Relaxed crystal structures

Sr5P4 (Cmce), relaxed in r2SCAN:
{"group": "Cmce", "cell": {"a": 15.801, "b": 7.952, "c": 7.999}, "sites": [["Sr", "4a", 0, 0, 0], ["Sr", "16g", 0.1471, 0.1681, 0.3371], ["P", "8f", 0, 0.3974, 0.1021], ["P", "8d", 0.1959, 0, 0]]}

NaP (P21/c), relaxed in r2SCAN:
{"group": "P2_1/c", "cell": {"a": 5.995, "b": 5.55, "c": 11.122, "beta": 116.59}, "sites": [["Na", "4e", 0.2101, 0.3854, 0.3345], ["Na", "4e", 0.2316, 0.6628, 0.0239], ["P", "4e", 0.3325, 0.8915, 0.2841], ["P", "4e", 0.3315, 0.1595, 0.1311]]}

Na4SrP2 (R-3m), relaxed in r2SCAN:
{"group": "R-3m", "cell": {"a": 4.834, "c": 24.654}, "sites": [["Sr", "3a", 0, 0, 0], ["P", "6c", 0, 0, 0.2574], ["Na", "6c", 0, 0, 0.4097], ["Na", "6c", 0, 0, 0.1382]]}

Sr3P2 (Pnma), relaxed in r2SCAN:
{"group": "Pnma", "cell": {"a": 11.992, "b": 4.418, "c": 11.465}, "sites": [["P", "4c", 0.9958, 0.25, 0.3107], ["P", "4c", 0.3082, 0.25, 0.5046], ["Sr", "4c", 0.0464, 0.25, 0.8703], ["Sr", "4c", 0.8864, 0.25, 0.5519], ["Sr", "4c", 0.2274, 0.25, 0.1919]]}

Na3Sr9P7 (P-6), relaxed in r2SCAN:
{"group": "P-6", "cell": {"a": 11.877, "c": 4.308}, "sites": [["P", "1a", 0, 0, 0], ["P", "3j", 0.1416, 0.7144, 0], ["P", "3k", 0.4278, 0.1426, 0.5], ["Na", "3j", 0.258, 0.0111, 0], ["Sr", "3j", 0.5086, 0.3683, 0], ["Sr", "3k", 0.4866, 0.6261, 0.5], ["Sr", "3k", 0.1903, 0.2023, 0.5]]}
